Relaxed structures: MgTl2SnS4

One point defect at a time was put into MgTl2SnS4: Sn vacancy; S interstitial. The perfect cell has 32 atoms. Its lattice was held, and the atoms relaxed.

MgTl2SnS4 (I-42m), relaxed in r2SCAN (our DFT code):
{"group": "I-42m", "cell": {"a": 7.909, "c": 6.567}, "sites": [["Mg", "2a", 0, 0, 0], ["S", "8i", 0.1632, 0.1632, 0.7408], ["Sn", "2b", 0, 0, 0.5], ["Tl", "4c", 0, 0.5, 0]]}

MgTl2SnS4 (I-42m), relaxed in PBEsol (our DFT code):
{"group": "I-42m", "cell": {"a": 7.729, "c": 6.518}, "sites": [["Mg", "2a", 0, 0, 0], ["S", "8i", 0.1681, 0.1681, 0.7413], ["Sn", "2b", 0, 0, 0.5], ["Tl", "4c", 0, 0.5, 0]]}

MgTl2SnS4 (I-42m), relaxed in r2SCAN+rVV10 (our DFT code):
{"group": "I-42m", "cell": {"a": 7.811, "c": 6.533}, "sites": [["Mg", "2a", 0, 0, 0], ["S", "8i", 0.1655, 0.1655, 0.7414], ["Sn", "2b", 0, 0, 0.5], ["Tl", "4c", 0, 0.5, 0]]}

MgTl2SnS4 (I-42m), relaxed in LDA (SIESTA):
{"group": "I-42m", "cell": {"a": 7.607, "c": 6.495}, "sites": [["Mg", "2a", 0, 0, 0], ["S", "8i", 0.1722, 0.1722, 0.7426], ["Sn", "2b", 0, 0, 0.5], ["Tl", "4c", 0, 0.5, 0]]}

A neutral Sn vacancy in MgTl2SnS4 (I-42m), 32-atom cell, relaxed in r2SCAN (our DFT code) (doubtful: the cell's symmetry or starting geometry may have kept it from a lower structure):
{"group": "I-4m2", "cell": {"a": 11.186, "c": 13.133}, "sites": [["Mg", "4e", 0, 0, 0.253], ["Mg", "4f", 0, 0.5, 0.5014], ["S", "8i", 0, 0.1623, 0.1231], ["S", "8i", 0, 0.1782, 0.6327], ["S", "8i", 0, 0.3364, 0.3716], ["S", "8i", 0, 0.3376, 0.872], ["Sn", "2a", 0, 0, 0], ["Sn", "2c", 0, 0.5, 0.25], ["Sn", "2d", 0, 0.5, 0.75], ["Tl", "8g", 0.1885, 0.1885, 0.5], ["Tl", "8h", 0.2347, 0.2653, 0.75]]}

A neutral Sn vacancy in MgTl2SnS4 (I-42m), 32-atom cell, relaxed in PBEsol (our DFT code) (doubtful: the cell's symmetry or starting geometry may have kept it from a lower structure):
{"group": "I-4m2", "cell": {"a": 10.931, "c": 13.036}, "sites": [["Mg", "4e", 0, 0, 0.2552], ["Mg", "4f", 0, 0.5, 0.5008], ["S", "8i", 0, 0.1672, 0.1235], ["S", "8i", 0, 0.1857, 0.6338], ["S", "8i", 0, 0.3312, 0.371], ["S", "8i", 0, 0.3326, 0.8728], ["Sn", "2a", 0, 0, 0], ["Sn", "2c", 0, 0.5, 0.25], ["Sn", "2d", 0, 0.5, 0.75], ["Tl", "8g", 0.1949, 0.1949, 0.5], ["Tl", "8h", 0.2359, 0.2641, 0.75]]}

A neutral Sn vacancy in MgTl2SnS4 (I-42m), 32-atom cell, relaxed in r2SCAN+rVV10 (our DFT code) (doubtful: the cell's symmetry or starting geometry may have kept it from a lower structure):
{"group": "I-4m2", "cell": {"a": 11.047, "c": 13.067}, "sites": [["Mg", "4e", 0, 0, 0.2545], ["Mg", "4f", 0, 0.5, 0.5008], ["S", "8i", 0, 0.165, 0.1231], ["S", "8i", 0, 0.1812, 0.6325], ["S", "8i", 0, 0.3339, 0.3711], ["S", "8i", 0, 0.3353, 0.8729], ["Sn", "2a", 0, 0, 0], ["Sn", "2c", 0, 0.5, 0.25], ["Sn", "2d", 0, 0.5, 0.75], ["Tl", "8g", 0.1936, 0.1936, 0.5], ["Tl", "8h", 0.2363, 0.2637, 0.75]]}

A neutral Sn vacancy in MgTl2SnS4 (I-42m), 32-atom cell, relaxed in LDA (SIESTA) (doubtful: the cell's symmetry or starting geometry may have kept it from a lower structure):
{"group": "I-4m2", "cell": {"a": 10.758, "c": 12.991}, "sites": [["Mg", "4e", 0, 0, 0.26], ["Mg", "4f", 0, 0.5, 0.001], ["S", "8i", 0, 0.1717, 0.1242], ["S", "8i", 0, 0.1929, 0.635], ["S", "8i", 0, 0.3262, 0.3698], ["S", "8i", 0, 0.3285, 0.875], ["Sn", "2a", 0, 0, 0], ["Sn", "2c", 0, 0.5, 0.25], ["Sn", "2d", 0, 0.5, 0.75], ["Tl", "8g", 0.2089, 0.2089, 0.5], ["Tl", "8h", 0.2389, 0.2611, 0.75]]}

A neutral S interstitial in MgTl2SnS4 (I-42m), 32-atom cell, relaxed in r2SCAN (our DFT code):
33
Lattice="0 7.9094 6.5666 7.9094 0 -6.5666 -7.9094 0 -6.5666" pbc="T T T"
S 1.24 1.24 -8.226
S -2.763 2.641 -8.107
Tl 0.06 4.08 -6.596
Mg -7.675 0.14 -6.49
Tl 4.185 0.063 -6.508
Sn 3.925 3.906 -6.515
S -5.714 1.193 -5.059
S 2.615 2.581 -4.989
S -2.604 5.301 -4.958
S -1.39 1.183 -4.857
S -5.405 3.229 -4.887
S 6.566 1.191 -4.789
S 1.23 6.375 -4.822
Tl 7.642 3.745 -3.253
Tl -0.032 3.769 -3.329
Mg 3.813 3.876 -3.264
Sn 0.036 7.806 -3.267
Mg -3.803 4.102 -3.15
Tl 3.938 7.754 -3.133
S 1.28 1.314 -1.862
S -1.226 6.489 -1.672
S 2.607 5.27 -1.612
S -2.654 2.657 -1.533
S -5.258 5.22 -1.511
S 6.715 6.619 -1.508
Sn 4.028 4.141 -0.056
Tl -3.621 7.716 -0.083
Tl -0.075 4.123 -0.033
Mg 0.025 7.881 0.031
S -2.708 5.164 1.676
S 1.242 6.553 1.736
Sn -0.08 7.824 3.301
Tl 3.75 7.9 3.302

A neutral S interstitial in MgTl2SnS4 (I-42m), 32-atom cell, relaxed in PBEsol (our DFT code):
33
Lattice="0 7.7292 6.5178 7.7292 0 -6.5178 -7.7292 0 -6.5178" pbc="T T T"
S 1.216 1.235 -8.093
S -2.636 2.564 -8.047
Mg -7.575 0.098 -6.454
Tl 3.885 0.053 -6.504
Sn 3.827 3.817 -6.468
Tl 0.028 3.859 -6.527
S -5.622 1.122 -4.97
S -2.47 5.26 -4.956
S 2.524 2.484 -4.934
S -1.403 1.189 -4.818
S 6.355 1.212 -4.754
S -5.271 3.173 -4.796
S 1.246 6.205 -4.798
Tl 0.015 3.752 -3.294
Mg 3.749 3.794 -3.238
Tl 7.522 3.78 -3.221
Sn 0.05 7.665 -3.25
Mg -3.612 4.074 -3.114
Tl 3.932 7.572 -3.129
S 1.295 1.322 -1.798
S -1.261 6.279 -1.72
S 2.499 5.177 -1.606
S -2.547 2.552 -1.507
S -5.177 5.127 -1.516
S 6.528 6.41 -1.535
Tl -3.623 7.552 -0.124
Tl -0.084 3.905 -0.022
Sn 3.942 4.057 -0.05
Mg -0.051 7.629 0.031
S -2.614 5.106 1.652
S 1.255 6.366 1.719
Tl 3.787 7.724 3.244
Sn -0.046 7.671 3.28

A neutral S interstitial in MgTl2SnS4 (I-42m), 32-atom cell, relaxed in r2SCAN+rVV10 (our DFT code):
33
Lattice="0 7.8114 6.5335 7.8114 0 -6.5335 -7.8114 0 -6.5335" pbc="T T T"
S 1.23 1.236 -8.142
S -2.687 2.596 -8.069
Tl 3.991 0.048 -6.501
Mg -7.631 0.106 -6.465
Tl 0.037 3.914 -6.54
Sn 3.869 3.854 -6.485
S -5.674 1.178 -5.005
S 2.568 2.531 -4.95
S -2.531 5.271 -4.948
S -1.393 1.197 -4.835
S 6.445 1.201 -4.771
S -5.322 3.209 -4.835
S 1.225 6.283 -4.804
Tl 0.001 3.786 -3.292
Sn 0.041 7.741 -3.257
Mg 3.791 3.828 -3.248
Tl 7.604 3.808 -3.226
Mg -3.698 4.078 -3.128
Tl 3.939 7.663 -3.136
S 1.287 1.312 -1.814
S -1.244 6.388 -1.696
S 2.562 5.211 -1.609
S -2.602 2.594 -1.519
S -5.214 5.159 -1.518
S 6.613 6.506 -1.535
Sn 3.993 4.091 -0.057
Tl -3.646 7.624 -0.098
Tl -0.087 3.972 -0.023
Mg -0.022 7.746 0.029
S -2.657 5.125 1.656
S 1.243 6.462 1.721
Sn -0.06 7.753 3.284
Tl 3.793 7.801 3.272

A neutral S interstitial in MgTl2SnS4 (I-42m), 32-atom cell, relaxed in LDA (SIESTA):
33
Lattice="0 7.6071 6.4954 7.6071 0 -6.4954 -7.6071 0 -6.4954" pbc="T T T"
S 1.193 1.213 -8.025
S -2.562 2.495 -8.041
Tl 3.753 0.028 -6.484
Tl 0.011 3.719 -6.487
Sn 3.763 3.748 -6.453
Mg -7.494 0.068 -6.438
S -2.354 5.241 -4.98
S -5.541 1.125 -4.933
S 2.457 2.414 -4.899
S -1.415 1.212 -4.818
S 6.213 1.232 -4.754
S 1.263 6.079 -4.804
S -5.169 3.181 -4.718
Tl 3.753 0.004 -3.269
Tl 0.04 3.704 -3.271
Mg 3.701 3.752 -3.235
Tl 7.44 3.765 -3.186
Sn 0.041 7.547 -3.248
Mg -3.446 4.092 -3.089
Tl 3.881 7.476 -3.106
S 1.311 1.319 -1.753
S -1.304 6.12 -1.748
S 2.419 5.111 -1.608
S -2.471 2.472 -1.514
S -5.124 5.062 -1.535
S 6.388 6.275 -1.543
Sn 3.889 3.995 -0.051
Tl -3.618 7.437 -0.135
Tl -0.075 3.758 0.002
Mg -0.108 7.452 0.029
S -2.538 5.062 1.636
S 1.257 6.241 1.706
Sn -0.042 7.57 3.267
